Relaxed structures from a DFT study of Na on Zn's site at the prismatic stacking fault on (11-20) in ZnO (P63mc)

They can include metastable forms and reference structures, such as a clean host or a free molecule. Learned potentials proposed many of the starting structures, and made any amorphous part.

A guest at one site (NaO120Zn119, charge -1), relaxed in r2SCAN:
240
Lattice="10.4233 0 0 0 11.2085 0 -2.6058 0 24.4823" pbc="T T T"
Zn 0.023 0.931 0.699
O 3.247 0.938 0.712
O 8.478 0.923 0.719
Zn 5.236 0.95 0.711
O 0.645 4.676 0.71
Zn 2.623 4.67 0.697
O 5.85 4.702 0.738
Zn 7.821 4.669 0.686
Zn 0.009 6.539 0.693
O 3.235 6.543 0.71
Zn 5.214 6.549 0.717
O 8.458 6.54 0.704
O 0.654 10.271 0.706
Zn 2.634 10.279 0.686
O 5.844 10.272 0.712
Zn 7.822 10.278 0.688
O 0.639 1.87 2.331
Zn 2.617 1.868 2.315
Zn 7.815 1.863 2.304
Zn 0.002 3.733 2.306
O 3.242 3.737 2.326
Zn 5.224 3.727 2.313
O 8.449 3.734 2.318
O 0.626 7.475 2.323
Zn 2.604 7.479 2.314
O 5.843 7.483 2.341
Zn 7.819 7.474 2.307
Zn -0.001 9.344 2.305
O 3.236 9.342 2.325
Zn 5.214 9.349 2.318
O 8.446 9.341 2.323
O 5.844 1.865 2.376
Zn -0.006 0.933 3.928
O 3.224 0.932 3.949
O 8.442 0.934 3.943
O 0.623 4.669 3.937
Zn 2.601 4.671 3.927
O 5.834 4.67 3.949
Zn 7.811 4.668 3.922
Zn -0.008 6.535 3.925
O 3.226 6.539 3.939
Zn 5.206 6.534 3.933
O 8.439 6.537 3.937
O 0.62 10.272 3.939
Zn 2.597 10.275 3.928
Zn 7.813 10.277 3.927
Zn 5.202 0.926 3.957
O 5.835 10.27 3.953
Zn 7.805 1.871 5.546
Zn -0.013 3.732 5.543
Zn 5.2 3.73 5.55
Zn 2.592 7.474 5.546
Zn 7.805 7.473 5.543
Zn -0.014 9.334 5.544
O 0.614 1.865 5.558
Zn 2.591 1.873 5.55
O 5.829 1.865 5.578
O 3.221 3.738 5.556
O 8.433 3.739 5.553
O 0.615 7.467 5.554
O 5.827 7.465 5.562
O 3.22 9.34 5.556
Zn 5.198 9.33 5.553
O 8.432 9.34 5.556
Zn -0.019 0.92 7.159
O 3.217 0.938 7.171
Zn 5.192 0.918 7.173
O 8.429 0.939 7.171
O 0.612 4.66 7.168
Zn 2.587 4.679 7.159
O 5.824 4.66 7.175
Zn 7.799 4.679 7.158
Zn -0.019 6.524 7.158
O 3.218 6.543 7.168
Zn 5.193 6.523 7.164
O 8.43 6.543 7.168
O 0.611 10.264 7.168
Zn 2.587 10.283 7.159
O 5.823 10.263 7.175
Zn 7.799 10.283 7.159
O 0.619 1.857 8.778
Zn 2.594 1.877 8.79
O 5.833 1.857 8.787
Zn 7.808 1.876 8.791
Zn -0.01 3.725 8.79
O 3.226 3.743 8.778
Zn 5.202 3.723 8.795
O 8.437 3.744 8.779
O 0.619 7.46 8.777
Zn 2.595 7.479 8.789
O 5.832 7.459 8.782
Zn 7.808 7.479 8.79
Zn -0.011 9.327 8.789
O 3.226 9.345 8.776
Zn 5.202 9.325 8.795
O 8.437 9.346 8.778
Zn 0.006 0.963 10.375
O 3.25 0.987 10.377
Zn 5.22 0.962 10.382
O 8.46 0.99 10.383
O 0.644 4.608 10.382
Zn 2.614 4.635 10.376
O 5.856 4.607 10.388
Zn 7.826 4.635 10.379
Zn 0.007 6.569 10.376
O 3.25 6.596 10.381
Zn 5.22 6.568 10.381
O 8.461 6.596 10.384
O 0.643 10.21 10.382
Zn 2.613 10.236 10.374
O 5.855 10.209 10.387
Zn 7.825 10.237 10.378
O 0.644 0.993 12.239
Zn 2.615 0.963 12.245
O 5.858 0.99 12.246
O 3.252 4.608 12.24
O 8.464 4.608 12.245
O 0.646 6.598 12.242
O 5.858 6.597 12.247
O 3.251 10.209 12.239
O 8.463 10.21 12.245
Zn 7.827 0.962 12.256
Zn 0.011 4.637 12.255
Zn 5.222 4.636 12.26
Zn 2.616 6.567 12.253
Zn 7.828 6.568 12.257
Zn 0.01 10.24 12.255
Zn 5.221 10.239 12.259
Zn -0.005 1.879 13.837
O 3.235 1.86 13.829
Zn 5.21 1.877 13.845
O 8.444 1.859 13.846
O 0.627 3.745 13.848
Zn 2.604 3.725 13.841
Zn 7.815 3.726 13.846
Zn -0.003 7.48 13.842
O 3.234 7.46 13.844
Zn 5.209 7.479 13.847
O 0.626 9.347 13.848
Zn 2.602 9.325 13.837
Zn 7.814 9.328 13.845
O 5.84 3.745 13.853
O 8.444 7.461 13.851
O 5.839 9.346 13.852
O 0.62 0.939 15.448
Zn 2.596 0.917 15.446
O 3.231 10.264 15.446
O 5.839 0.941 15.458
Zn 7.812 0.924 15.474
Zn -0.005 4.68 15.475
O 3.23 4.664 15.451
Zn 5.205 4.677 15.482
O 8.442 4.662 15.462
O 0.622 6.546 15.459
Zn 2.599 6.525 15.47
O 5.835 6.543 15.463
Zn 7.81 6.526 15.477
Zn -0.009 10.285 15.473
Zn 5.207 10.287 15.477
O 8.439 10.266 15.46
O 3.238 1.862 17.022
Zn 0.012 1.871 17.082
Zn 5.209 1.866 17.095
O 8.457 1.867 17.067
O 0.636 3.74 17.071
Zn 2.619 3.724 17.086
O 5.844 3.736 17.081
Zn 7.82 3.73 17.092
Zn -0.002 7.482 17.084
O 3.237 7.481 17.058
Zn 5.214 7.477 17.092
O 8.444 7.472 17.075
O 0.63 9.346 17.072
Zn 2.609 9.346 17.081
O 5.841 9.344 17.076
Zn 7.818 9.341 17.093
O 0.642 0.939 18.685
Zn 2.63 0.949 18.688
O 5.873 0.924 18.68
Zn 7.84 0.93 18.699
O -1.961 4.675 18.689
Zn 0.018 4.671 18.701
O 3.245 4.701 18.661
Zn 5.216 4.67 18.713
O 0.629 6.545 18.688
Zn 2.608 6.548 18.683
O 5.853 6.541 18.695
Zn 7.827 6.538 18.706
O -1.951 10.27 18.692
Zn 0.028 10.28 18.712
O 3.238 10.271 18.687
Zn 5.216 10.28 18.712
O 3.333 1.974 20.136
O -1.981 1.882 20.299
Zn 0.016 1.871 20.323
Zn 5.248 1.876 20.316
O 0.648 3.748 20.31
Zn 2.637 3.749 20.302
Zn 7.845 3.749 20.324
O 5.877 3.763 20.322
O 3.248 7.441 20.295
O -1.957 7.464 20.317
Zn 0.022 7.47 20.324
Zn 5.221 7.479 20.322
O 0.645 9.332 20.315
Zn 2.634 9.329 20.328
O 5.875 9.333 20.299
Zn 7.843 9.337 20.316
O 0.452 0.937 21.94
Na 2.655 0.948 21.94
O 5.877 0.938 21.941
Zn 7.874 0.937 21.94
O -1.943 4.68 21.94
Zn 0.039 4.666 21.94
O 3.246 4.678 21.941
Zn 5.223 4.673 21.941
O 0.652 6.541 21.94
O 5.856 6.548 21.941
Zn 7.833 6.541 21.94
Zn 2.635 6.55 21.941
O 3.332 10.081 21.941
O -1.981 10.253 21.94
Zn 0.017 10.277 21.94
Zn 5.248 10.269 21.941
O -1.981 1.882 23.582
Zn 0.016 1.87 23.558
Zn 5.247 1.876 23.565
O 0.647 3.748 23.571
Zn 2.637 3.75 23.579
Zn 7.845 3.749 23.556
O 5.877 3.763 23.56
O 3.248 7.441 23.586
O -1.957 7.464 23.564
Zn 0.022 7.469 23.556
Zn 5.221 7.479 23.559
O 0.645 9.332 23.565
Zn 2.634 9.329 23.553
O 5.875 9.333 23.582
Zn 7.843 9.337 23.564
O 3.333 1.975 23.745

A guest at one site (NaO120Zn119, charge -1), relaxed in r2SCAN:
240
Lattice="10.4233 0 0 0 11.2085 0 -2.6058 0 24.4823" pbc="T T T"
Zn 0.026 0.931 0.7
O 3.252 0.926 0.701
Zn 5.24 0.923 0.689
O 8.482 0.927 0.718
O 0.626 4.685 0.718
Zn 2.623 4.673 0.694
Zn 7.854 4.678 0.701
Zn 0.028 6.552 0.692
O 3.254 6.55 0.706
Zn 5.244 6.552 0.715
O 8.483 6.566 0.696
O 5.855 10.243 0.722
O 0.649 10.267 0.7
Zn 2.628 10.272 0.692
Zn 7.827 10.281 0.695
O 5.939 4.777 0.881
O 0.655 1.865 2.325
Zn 2.635 1.873 2.304
O 5.845 1.866 2.331
Zn 7.822 1.873 2.306
Zn 0.023 3.734 2.318
O 3.248 3.741 2.331
O 8.479 3.725 2.338
Zn 5.236 3.752 2.329
O 0.646 7.478 2.328
Zn 2.624 7.473 2.316
Zn 7.822 7.472 2.304
Zn 0.01 9.341 2.311
O 3.236 9.346 2.328
O 8.459 9.343 2.323
Zn 5.214 9.351 2.335
O 5.851 7.504 2.356
Zn 0 0.938 3.924
O 3.237 0.937 3.944
Zn 5.215 0.942 3.936
O 8.447 0.936 3.941
O 0.64 4.672 3.949
Zn 2.618 4.671 3.933
Zn 7.815 4.667 3.922
Zn 0.003 6.534 3.924
O 3.243 6.54 3.944
Zn 5.225 6.529 3.931
O 8.45 6.537 3.936
O 0.627 10.277 3.941
Zn 2.604 10.282 3.932
Zn 7.82 10.277 3.925
O 5.844 4.667 3.994
O 5.843 10.285 3.959
Zn 2.598 1.871 5.547
Zn 7.814 1.873 5.545
Zn -0.004 3.733 5.547
Zn 2.603 7.475 5.545
Zn 7.812 7.472 5.54
Zn -0.006 9.335 5.544
O 0.621 1.864 5.558
O 5.836 1.862 5.572
O 3.226 3.736 5.568
Zn 5.203 3.726 5.575
O 8.443 3.739 5.562
O 0.624 7.469 5.556
O 5.836 7.471 5.568
O 3.228 9.344 5.558
Zn 5.207 9.334 5.552
O 8.44 9.341 5.556
Zn -0.014 0.921 7.158
O 3.222 0.939 7.173
Zn 5.198 0.917 7.167
O 8.435 0.939 7.173
O 0.617 4.663 7.175
Zn 2.591 4.682 7.164
O 5.831 4.663 7.195
Zn 7.805 4.68 7.16
Zn -0.013 6.527 7.157
O 3.224 6.546 7.173
Zn 5.2 6.525 7.164
O 8.436 6.546 7.171
O 0.617 10.265 7.171
Zn 2.592 10.284 7.16
O 5.83 10.263 7.18
Zn 7.805 10.283 7.158
O 0.622 1.857 8.781
Zn 2.598 1.876 8.791
O 5.835 1.855 8.788
Zn 7.811 1.876 8.791
Zn -0.008 3.724 8.791
O 3.228 3.742 8.784
Zn 5.204 3.721 8.804
O 8.441 3.743 8.784
O 0.623 7.462 8.781
Zn 2.599 7.481 8.791
O 5.836 7.461 8.787
Zn 7.811 7.48 8.79
Zn -0.007 9.329 8.789
O 3.229 9.348 8.781
Zn 5.205 9.326 8.796
O 8.441 9.348 8.781
Zn 0.008 0.964 10.377
O 3.25 0.991 10.386
Zn 5.22 0.962 10.382
O 8.461 0.992 10.388
O 0.643 4.609 10.386
Zn 2.613 4.638 10.376
O 5.857 4.607 10.395
Zn 7.827 4.636 10.379
Zn 0.008 6.57 10.377
O 3.251 6.598 10.386
Zn 5.221 6.568 10.382
O 8.462 6.598 10.388
O 0.644 10.212 10.386
Zn 2.614 10.239 10.377
O 5.856 10.21 10.392
Zn 7.826 10.239 10.378
O 0.644 0.992 12.246
O 3.251 4.608 12.242
O 8.462 4.609 12.248
O 0.644 6.598 12.246
O 3.25 10.21 12.245
O 8.462 10.211 12.248
Zn 2.614 0.962 12.254
O 5.856 0.991 12.251
Zn 7.826 0.963 12.257
Zn 0.008 4.637 12.254
Zn 5.221 4.637 12.262
Zn 2.615 6.569 12.255
O 5.856 6.598 12.251
Zn 7.826 6.569 12.258
Zn 0.008 10.24 12.255
Zn 5.221 10.238 12.26
Zn -0.008 1.876 13.842
O 3.229 1.855 13.848
Zn 5.205 1.876 13.846
O 0.622 3.743 13.848
Zn 2.597 3.721 13.833
Zn 7.811 3.724 13.843
Zn -0.007 7.481 13.842
O 3.23 7.462 13.849
Zn 5.205 7.481 13.848
Zn 2.599 9.327 13.841
Zn 7.811 9.328 13.845
O 8.44 1.856 13.854
O 5.836 3.742 13.855
O 8.441 7.462 13.854
O 0.623 9.348 13.852
O 5.835 9.348 13.856
O 3.225 4.663 15.442
O 0.616 0.939 15.461
Zn 2.592 0.917 15.469
O 5.829 0.939 15.464
Zn 7.804 0.921 15.477
Zn -0.015 4.682 15.469
Zn 5.2 4.68 15.477
O 8.434 4.663 15.46
O 0.618 6.546 15.461
Zn 2.594 6.525 15.472
O 5.83 6.546 15.467
Zn 7.805 6.527 15.478
Zn -0.014 10.284 15.474
O 3.224 10.263 15.457
Zn 5.199 10.283 15.479
O 8.434 10.265 15.464
Zn -0.008 1.871 17.087
O 3.23 1.862 17.064
Zn 5.208 1.873 17.091
O 8.438 1.864 17.077
O 0.62 3.736 17.066
Zn 2.597 3.726 17.061
O 5.838 3.739 17.075
Zn 7.813 3.733 17.088
Zn -0.003 7.475 17.089
O 3.23 7.471 17.068
Zn 5.206 7.473 17.096
O 8.441 7.469 17.079
O 0.622 9.344 17.076
Zn 2.601 9.335 17.084
O 5.834 9.341 17.08
Zn 7.811 9.335 17.092
O 3.238 4.667 18.642
O 0.631 0.938 18.691
Zn 2.609 0.942 18.7
O 5.841 0.936 18.695
Zn 7.818 0.937 18.712
O -1.966 4.672 18.686
Zn 0.012 4.671 18.701
Zn 5.209 4.667 18.714
O 0.637 6.54 18.69
Zn 2.619 6.529 18.704
O 5.844 6.537 18.7
Zn 7.82 6.534 18.711
O -1.979 10.277 18.694
Zn -0.002 10.282 18.703
O 3.237 10.285 18.677
Zn 5.214 10.277 18.711
O -1.951 1.865 20.311
Zn 0.029 1.873 20.33
O 3.239 1.866 20.305
Zn 5.216 1.873 20.33
O 0.642 3.741 20.304
O 5.873 3.725 20.298
Zn 7.841 3.734 20.317
Zn 2.63 3.752 20.306
O -1.96 7.478 20.307
Zn 0.018 7.473 20.319
O 3.245 7.504 20.279
Zn 5.216 7.472 20.331
O 0.63 9.346 20.306
O 5.853 9.343 20.313
Zn 7.828 9.341 20.324
Zn 2.608 9.351 20.301
O 3.334 4.777 21.755
O 0.646 0.926 21.933
Zn 2.634 0.923 21.946
O 5.876 0.927 21.917
Zn 7.844 0.931 21.935
O -1.98 4.685 21.917
Zn 0.017 4.673 21.941
Zn 5.248 4.678 21.935
O 0.648 6.55 21.928
Zn 2.638 6.552 21.921
O 5.878 6.565 21.94
Zn 7.846 6.552 21.943
O 3.249 10.243 21.914
O -1.956 10.267 21.935
Zn 0.022 10.272 21.942
Zn 5.222 10.281 21.94
O 3.332 1.675 23.559
O -1.98 1.847 23.559
Zn 0.017 1.871 23.558
Zn 5.248 1.863 23.559
O 0.452 3.74 23.558
Na 2.655 3.75 23.559
O 5.878 3.74 23.559
Zn 7.875 3.74 23.559
O -1.942 7.483 23.559
Zn 0.039 7.469 23.558
O 3.246 7.481 23.559
Zn 5.224 7.475 23.559
O 0.652 9.344 23.558
Zn 7.833 9.343 23.559
Zn 2.636 9.353 23.559
O 5.856 9.35 23.559
